Relaxed point defects in Mn3WO6 (R-3)

Each is one defect in a periodic cell, named by the atoms that it adds and removes. Nearby atoms may have rearranged, and its site needn't be the most stable one. Unless it was free, the lattice is the bulk crystal's, which may come from another functional.

One O vacancy (Mn36O71W12), relaxed in r2SCAN:
119
Lattice="-8.8359 0.0007 -0.0042 -4.4136 7.6653 10.3495 13.2512 12.7878 -3.4545" pbc="T T T"
W 4.412 12.815 -3.404
O 8.192 11.712 -2.775
O 5.067 11.391 -2.273
Mn 5.765 9.431 -2.167
O 11.737 12.925 -2.202
Mn 9.704 13.259 -2.189
W 8.837 10.219 -1.727
Mn 2.179 4.794 -1.266
Mn -0.847 7.17 -1.258
Mn 6.646 12.481 -1.271
O 3.521 6.385 -1.18
O 5.948 7.5 -1.183
O 3.78 9.043 -1.174
Mn 3.084 10.998 -1.232
O 8.016 14.086 -1.196
Mn 3.65 14.535 -0.781
O -6.04 2.712 -0.688
O -3.483 3.837 -0.681
O 0.642 8.737 -0.681
O 7.226 10.415 -0.667
O 0.953 11.522 -0.681
W 4.425 7.632 -0.002
O -0.971 3.961 0.546
O 1.621 4.862 0.723
O -0.62 6.632 0.709
O 3.442 11.48 0.717
O 6.092 12.692 0.705
O -3.765 6.241 1.144
O 2.89 7.787 1.143
O 5.319 8.885 1.142
O 7.32 15.499 1.108
O -7.965 1.253 1.248
Mn 1.383 11.996 1.248
O 9.486 13.948 1.177
Mn 5.232 15.791 1.238
Mn -6.617 2.827 1.278
Mn -3.032 4.276 1.268
Mn 0.844 8.126 1.285
Mn 6.646 10.515 1.28
W -0.04 5.064 1.716
W 4.47 12.837 1.745
Mn 3.591 9.742 2.133
Mn 7.532 13.59 2.127
O -5.004 3.93 2.247
Mn -5.79 5.879 2.163
Mn -2.207 7.363 2.156
Mn 2.187 15.084 2.174
O -0.88 8.982 2.286
O 1.544 10.082 2.291
O -0.622 11.628 2.267
O 3.497 16.652 2.277
O -2.755 2.413 2.395
O 5.105 11.247 2.682
O 2.863 13.144 2.709
O 5.304 14.277 2.664
O -8.319 3.562 2.812
O -1.617 5.292 2.781
O 0.97 6.378 2.767
W -4.378 2.562 3.436
W 0.016 10.236 3.431
O -5.371 6.358 4.117
O -2.809 7.494 4.113
O -5.054 9.151 4.099
O -1.013 14.096 4.075
O 1.571 15.174 4.107
O 8.165 16.865 4.138
O -3.541 3.821 4.641
O 0.651 8.845 4.616
O -1.525 10.383 4.6
O 0.899 11.516 4.587
O 5.047 16.518 4.616
O 2.872 18.051 4.594
Mn -2.21 5.427 4.735
Mn -7.486 6.874 4.699
Mn -3.572 10.71 4.673
Mn 2.2 13.125 4.718
Mn 5.757 14.579 4.694
Mn 0.828 18.421 4.73
W -4.42 7.673 5.162
W -0.036 15.366 5.168
Mn -5.267 4.626 5.62
Mn -1.352 8.473 5.606
Mn -6.631 9.933 5.599
Mn -0.853 12.292 5.606
Mn 3.05 16.152 5.613
Mn 6.603 17.623 5.619
O -7.324 4.931 5.714
O -9.468 6.517 5.716
O -5.282 11.53 5.676
O -2.889 12.681 5.697
O 3.763 14.192 5.707
O 7.945 19.225 5.771
O -3.77 6.195 6.224
O -6.022 7.848 6.216
O -3.462 8.968 6.218
O 0.608 13.854 6.185
O -1.626 15.521 6.226
O 0.942 16.638 6.221
W -8.839 5.117 6.881
W -4.419 12.786 6.868
O -0.956 8.902 7.569
O -7.225 10.041 7.558
O -0.649 11.686 7.559
O 3.446 16.6 7.572
O 6.021 17.713 7.573
O -7.954 6.369 8.049
O -3.767 11.385 8.02
O -5.975 12.896 7.988
Mn 0.823 13.262 8.143
O -3.561 14.033 8.06
Mn -6.604 7.966 8.182
Mn -3.065 9.421 8.174
Mn -2.2 15.629 8.19
W -8.841 10.212 8.612
Mn -5.791 11.004 9.008
Mn -9.68 7.173 9.078
O -11.721 7.555 9.236
O -5.061 9.073 9.224
O -8.174 8.73 9.664
